Relaxed structures: P42/mnm SnO2(110) on C2/m HgCdO2(100)

2 cells of SnO2(110) on 2 of HgCdO2(100), with [001] along [001]; the film is strained by +3.1% and +0.9% in the plane and −0.2% along its normal. The learned potential PET-MAD placed the film on the substrate, for up to three pairs of terminations. DFT then relaxed up to 6 Å on each side of the interface, with the rest of the substrate held and the rest of the film rigid, and the same atoms of each slab alone.

The interface (16 Cd, 16 Hg, 80 O and 24 Sn atoms), relaxed in r2SCAN+rVV10:
136
Lattice="0 6.4658 0 -6.9265 0 0 0 0 56" pbc="T T F"
O -5.194 3.6 6.932
O -1.731 3.6 6.932
Hg -5.194 5.488 7.456
Hg -1.73 5.488 7.456
Cd -3.464 2.368 7.564
Cd 0 2.368 7.564
O -5.196 0.922 8.007
O -1.732 0.922 8.007
O -6.926 2.713 9.809
O -3.463 2.713 9.809
Cd -5.196 1.331 10.343
Cd -1.732 1.331 10.343
Hg -3.463 4.574 10.421
Hg 0 4.574 10.421
O -3.465 6.443 11.015
O -0.002 6.443 11.015
O -5.195 1.889 12.584
O -1.732 1.889 12.584
Cd -3.463 0.526 13.269
Cd 0 0.526 13.269
Hg -5.195 3.759 13.269
Hg -1.732 3.759 13.269
O -5.195 5.628 13.955
O -1.732 5.628 13.955
O -3.463 1.137 15.498
O 0 1.137 15.498
Hg -3.463 3.007 16.183
Hg 0 3.007 16.183
Cd -5.195 6.24 16.183
Cd -1.732 6.24 16.183
O -3.463 4.877 16.869
O 0 4.877 16.869
O -5.195 0.385 18.412
O -1.732 0.385 18.412
Hg -5.195 2.255 19.097
Hg -1.732 2.255 19.097
Cd -3.463 5.488 19.097
Cd 0 5.488 19.097
O -5.195 4.125 19.783
O -1.732 4.125 19.783
O -3.463 6.099 21.325
O 0 6.099 21.325
Hg -3.463 1.503 22.011
Hg 0 1.503 22.011
Cd -5.195 4.736 22.011
Cd -1.732 4.736 22.011
O -3.463 3.373 22.697
O 0 3.373 22.697
O -5.14 5.303 24.283
O -1.776 5.289 24.284
Hg -1.696 0.721 24.821
Hg -5.239 0.715 24.9
Cd -3.483 3.801 24.915
Cd -6.909 4.043 24.896
O -1.586 2.609 25.372
O -5.372 2.574 25.542
O -3.367 1.363 27.166
O -3.44 3.964 27.221
Hg -3.395 5.91 27.4
O -6.869 4.322 27.462
Cd -1.692 2.771 27.615
Cd -5.134 2.692 27.799
Hg -0.036 6.166 28.154
O -0.178 1.639 28.842
O -4.1 1.921 29.77
O -4.056 5.14 29.763
O -1.793 3.476 30.79
O -1.803 0.208 30.868
Sn -0.445 1.832 30.915
Sn -3.97 0.271 30.971
O -6.126 3.513 30.982
Sn -3.963 3.524 30.979
O -6.116 0.17 31.063
Sn -0.524 5.066 31.153
O -3.91 1.873 32.323
O -3.882 5.101 32.342
O -0.52 1.857 33.024
O -0.558 5.074 33.128
O -5.31 0.234 34.364
O -2.609 0.242 34.399
Sn -0.499 0.251 34.38
Sn -3.955 1.852 34.36
Sn -0.499 3.45 34.39
O -5.31 3.469 34.365
O -2.61 3.462 34.401
Sn -3.949 5.084 34.37
O -0.494 1.851 35.662
O -0.494 5.084 35.662
O -3.951 1.85 36.424
O -3.951 5.083 36.424
O -6.077 0.244 37.72
Sn -3.951 0.234 37.719
O -1.828 0.228 37.718
Sn -0.489 1.852 37.719
O -6.077 3.477 37.72
Sn -3.951 3.467 37.719
O -1.828 3.46 37.718
Sn -0.489 5.085 37.719
O -3.957 1.851 39.014
O -3.957 5.084 39.014
O -0.488 1.85 39.776
O -0.488 5.083 39.776
O -5.291 0.228 41.07
O -2.614 0.244 41.072
Sn -0.488 0.234 41.071
Sn -3.952 1.852 41.071
O -5.291 3.46 41.07
O -2.614 3.477 41.072
Sn -0.488 3.467 41.071
Sn -3.952 5.085 41.071
O -0.494 1.851 42.366
O -0.494 5.084 42.366
O -3.951 1.85 43.128
O -3.951 5.083 43.128
O -6.064 0.233 44.408
Sn -3.954 0.234 44.377
O -1.844 0.233 44.411
O -6.064 3.466 44.408
Sn -3.954 3.466 44.377
O -1.844 3.466 44.411
Sn -0.491 1.849 44.455
Sn -0.491 5.082 44.455
O -3.959 1.851 45.685
O -3.959 5.084 45.685
O -0.487 1.849 46.499
O -0.487 5.082 46.499
Sn -3.955 1.852 47.686
Sn -3.955 5.085 47.686
O -5.228 0.235 47.929
O -2.681 0.235 47.925
Sn -0.49 0.234 47.929
O -5.228 3.468 47.929
O -2.681 3.468 47.925
Sn -0.49 3.467 47.929
O -0.496 1.851 49.088
O -0.496 5.084 49.088

The strained slab of P42/mnm SnO2(110) alone (48 O and 24 Sn atoms), relaxed in r2SCAN+rVV10:
72
Lattice="0 6.4658 0 -6.9265 0 0 0 0 33.6" pbc="T T F"
O -3.946 1.84 7.111
O -3.946 5.073 7.111
O -6.134 0.224 8.28
Sn -3.946 0.224 8.267
O -1.757 0.224 8.28
O -6.134 3.457 8.28
Sn -3.946 3.457 8.267
O -1.758 3.457 8.28
Sn -0.483 1.84 8.512
Sn -0.483 5.073 8.512
O -3.945 1.84 9.702
O -3.945 5.073 9.702
O -0.481 1.84 10.505
O -0.481 5.073 10.505
Sn -3.944 1.84 11.738
Sn -3.944 5.073 11.738
O -5.301 0.224 11.786
O -2.588 0.224 11.783
Sn -0.481 0.224 11.817
O -5.301 3.457 11.786
O -2.588 3.457 11.783
Sn -0.481 3.457 11.817
O -0.482 1.841 13.066
O -0.482 5.073 13.066
O -3.94 1.84 13.828
O -3.94 5.073 13.828
O -6.066 0.234 15.124
Sn -3.94 0.224 15.123
O -1.816 0.217 15.122
Sn -0.477 1.842 15.123
O -1.816 3.45 15.122
O -6.066 3.467 15.124
Sn -3.94 3.457 15.123
Sn -0.477 5.074 15.123
O -3.946 1.841 16.418
O -3.946 5.073 16.418
O -0.477 1.84 17.18
O -0.477 5.073 17.18
O -5.28 0.217 18.474
O -2.603 0.234 18.476
Sn -0.477 0.224 18.475
Sn -3.941 1.842 18.475
O -5.28 3.45 18.474
O -2.603 3.467 18.476
Sn -0.477 3.457 18.475
Sn -3.941 5.074 18.475
O -0.482 1.841 19.77
O -0.482 5.073 19.77
O -3.94 1.84 20.532
O -3.94 5.073 20.532
O -6.053 0.223 21.812
Sn -3.942 0.223 21.78
O -1.832 0.223 21.815
O -6.053 3.456 21.812
Sn -3.942 3.456 21.78
O -1.832 3.455 21.815
Sn -0.48 1.839 21.859
Sn -0.48 5.072 21.859
O -3.948 1.84 23.089
O -3.948 5.073 23.089
O -0.476 1.838 23.903
O -0.476 5.071 23.903
Sn -3.944 1.841 25.09
Sn -3.944 5.074 25.09
O -5.217 0.224 25.332
O -2.669 0.225 25.329
Sn -0.479 0.224 25.333
O -5.217 3.457 25.332
O -2.669 3.458 25.329
Sn -0.479 3.457 25.333
O -0.484 1.841 26.491
O -0.484 5.074 26.491
